Relaxed structures: In0.25Al0.3125Ga0.4375N/AlN on Al0.3125Ga0.6875N(0001)

Each layer is strained to the substrate's lattice, and an alloy is one quasirandom cell.

Bulk In0.25Al0.3125Ga0.4375N, strained in its (0001) plane (5 Al, 7 Ga, 4 In and 16 N atoms), relaxed in r2SCAN+rVV10:
32
Lattice="6.314 0 0 -3.157 5.4681 0 0 0 10.6887" pbc="T T T"
N 0.123 3.61 0.539
N 1.56 1.018 0.583
N 4.737 0.863 0.714
N 3.03 3.625 0.661
Ga -0.003 1.847 1.305
Ga 3.147 1.828 1.313
Al 1.558 4.535 1.325
In -1.557 4.552 1.341
N -0.107 1.87 3.237
N 3.256 1.848 3.27
N 1.558 4.582 3.275
N -1.564 4.472 3.414
Al 4.749 0.924 3.904
Ga -0.003 3.623 4.037
Ga 3.152 3.643 3.974
In 1.556 0.944 4.109
N 4.895 0.991 5.785
N 3.291 3.718 5.903
N -0.105 3.569 6.014
N 1.471 0.843 6.224
Al -0.025 1.823 6.7
Al -1.575 4.526 6.715
In 1.593 4.584 6.706
In 3.231 1.828 6.751
N -0.043 1.856 8.633
N -1.557 4.511 8.665
N 1.542 4.548 8.821
N 3.171 1.817 8.854
Ga 1.541 0.908 9.329
Al -0.006 3.623 9.348
Ga 3.146 3.651 9.425
Ga 4.751 0.907 9.457

A superlattice of the two layers (31 Al, 11 Ga, 6 In and 48 N atoms), relaxed in r2SCAN:
96
Lattice="6.314 0 0 -3.157 5.4681 0 0 0 30.7873" pbc="T T T"
N 1.589 1.039 0.622
N 0.146 3.631 0.622
N 3.032 3.628 0.64
N 4.742 0.873 0.687
Ga 3.17 1.844 1.327
Ga 0.004 1.851 1.306
In -1.563 4.561 1.333
Al 1.584 4.557 1.338
N -0.1 1.875 3.252
N 3.275 1.862 3.293
N 1.58 4.598 3.298
N -1.555 4.483 3.42
Al 4.762 0.935 3.915
Ga 0.008 3.633 4.02
Ga 3.167 3.655 3.98
In 1.569 0.955 4.096
N 4.899 0.997 5.803
N 3.297 3.724 5.919
N -0.103 3.573 6.018
N 1.473 0.847 6.228
Al -0.019 1.829 6.694
In 3.229 1.832 6.74
Al -1.568 4.532 6.708
In 1.593 4.586 6.694
N -0.041 1.858 8.64
N -1.556 4.512 8.672
N 1.538 4.546 8.822
N 3.168 1.816 8.856
Ga 1.54 0.907 9.318
Al -0.007 3.624 9.342
Ga 4.75 0.906 9.434
Ga 3.145 3.652 9.406
N 0.113 3.605 11.236
N 1.551 1.012 11.283
N 3.021 3.623 11.338
N 4.732 0.859 11.389
Ga -0.021 1.839 11.983
Ga 3.148 1.827 11.966
In -1.572 4.541 12.021
Al 1.554 4.536 11.987
N -0.141 1.861 13.937
N 3.268 1.853 13.93
N 1.556 4.585 13.942
N -1.59 4.45 14.116
Al 4.72 0.908 14.605
In 1.565 0.952 14.705
Ga 0.006 3.628 14.681
Ga 3.12 3.626 14.664
N 4.726 0.899 16.553
N 3.136 3.625 16.644
N 0.001 3.625 16.653
N 1.569 0.903 16.82
Al 3.169 1.812 17.248
Al -1.589 4.525 17.239
Al 1.57 4.553 17.21
Al -0.031 1.811 17.25
N -0.025 1.817 19.133
N 3.169 1.817 19.131
N -1.585 4.532 19.126
N 1.573 4.555 19.106
Al 1.573 0.901 19.673
Al 4.73 0.901 19.719
Al -0.005 3.638 19.702
Al 3.15 3.638 19.703
N 1.575 0.906 21.57
N 4.732 0.903 21.598
N 0 3.641 21.587
N 3.151 3.641 21.588
Al 0.002 1.817 22.16
Al 3.15 1.817 22.16
Al 1.575 4.55 22.17
Al -1.581 4.555 22.157
N 0.003 1.822 24.047
N 3.154 1.822 24.047
N -1.578 4.557 24.044
N 1.578 4.554 24.054
Al 1.579 0.909 24.628
Al 4.736 0.912 24.617
Al -0.003 3.645 24.626
Al 3.16 3.645 24.625
N 1.581 0.912 26.518
N 4.738 0.916 26.499
N -0.001 3.649 26.513
N 3.164 3.649 26.512
Al -0.002 1.824 27.084
Al 3.166 1.825 27.085
Al -1.576 4.559 27.104
Al 1.583 4.565 27.074
N -0.004 1.827 28.969
N 3.172 1.828 28.97
N -1.574 4.562 29.004
N 1.586 4.573 28.952
Al 1.585 0.94 29.539
Al 0.03 3.648 29.539
Al 3.139 3.647 29.55
Al 4.74 0.911 29.564

A superlattice of the two layers (32 Al, 9 Ga, 7 In and 48 N atoms), relaxed in r2SCAN:
96
Lattice="6.314 0 0 -3.157 5.4681 0 0 0 30.7873" pbc="T T T"
N -0.096 1.866 0.613
N -1.556 4.469 0.596
N 3.273 1.851 0.656
N 1.578 4.598 0.709
Al 4.765 0.941 1.285
Ga -0.016 3.636 1.339
Ga 3.19 3.657 1.296
In 1.568 0.908 1.409
N 4.907 1.009 3.156
N 3.324 3.745 3.229
N -0.106 3.588 3.336
N 1.482 0.854 3.542
Al -0.007 1.844 4.015
Al -1.556 4.547 4.044
In 1.605 4.587 3.999
In 3.233 1.851 4.052
N -0.023 1.872 5.954
N -1.541 4.525 5.995
N 1.557 4.557 6.13
N 3.184 1.831 6.166
Ga 1.557 0.923 6.628
Ga 4.765 0.918 6.743
Al 0.012 3.637 6.651
Ga 3.158 3.662 6.723
N 0.133 3.618 8.536
N 1.569 1.029 8.581
N 4.745 0.87 8.703
N 3.037 3.634 8.657
Ga 3.157 1.836 9.283
Ga 0.001 1.854 9.278
Al 1.565 4.545 9.3
In -1.548 4.561 9.311
N -0.109 1.874 11.22
N 3.26 1.852 11.252
N 1.559 4.587 11.259
N -1.563 4.475 11.394
Al 4.749 0.927 11.872
Ga 3.15 3.647 11.931
Ga -0.003 3.625 11.998
In 1.557 0.95 12.061
N 4.89 0.987 13.762
N 3.283 3.716 13.867
N -0.111 3.563 13.991
N 1.465 0.842 14.186
Al -0.027 1.817 14.659
In 3.221 1.827 14.698
Al -1.583 4.525 14.657
In 1.587 4.577 14.661
N -0.045 1.808 16.6
N -1.601 4.521 16.6
N 3.151 1.81 16.825
N 1.566 4.548 16.802
Al 1.538 0.882 17.223
Al 4.735 0.905 17.318
Al -0.036 3.619 17.25
Al 3.157 3.641 17.306
N 1.548 0.89 19.127
N -0.026 3.625 19.143
N 4.733 0.903 19.187
N 3.152 3.641 19.179
Al -0.009 1.811 19.744
Al 3.136 1.807 19.713
Al -1.59 4.547 19.74
Al 1.561 4.541 19.725
N -0.005 1.816 21.621
N 3.141 1.811 21.603
N 1.564 4.544 21.611
N -1.585 4.55 21.619
Al 1.571 0.903 22.195
Al 4.723 0.903 22.179
Al -0.009 3.637 22.194
Al 3.147 3.634 22.18
N 1.574 0.906 24.075
N 4.73 0.908 24.064
N -0.006 3.64 24.075
N 3.153 3.639 24.065
Al -0.005 1.816 24.645
Al 3.153 1.819 24.645
Al -1.585 4.552 24.647
Al 1.576 4.553 24.637
N 0 1.82 26.528
N 3.158 1.822 26.528
N -1.581 4.556 26.532
N 1.581 4.557 26.515
Al 1.581 0.913 27.106
Al 4.735 0.906 27.098
Al 0.007 3.647 27.089
Al 3.151 3.645 27.102
N 1.586 0.918 28.995
N 4.739 0.906 28.979
N 3.151 3.65 28.985
N 0.017 3.653 28.966
Al -0.004 1.837 29.537
Al -1.567 4.548 29.527
Al 3.174 1.829 29.562
Al 1.578 4.56 29.58
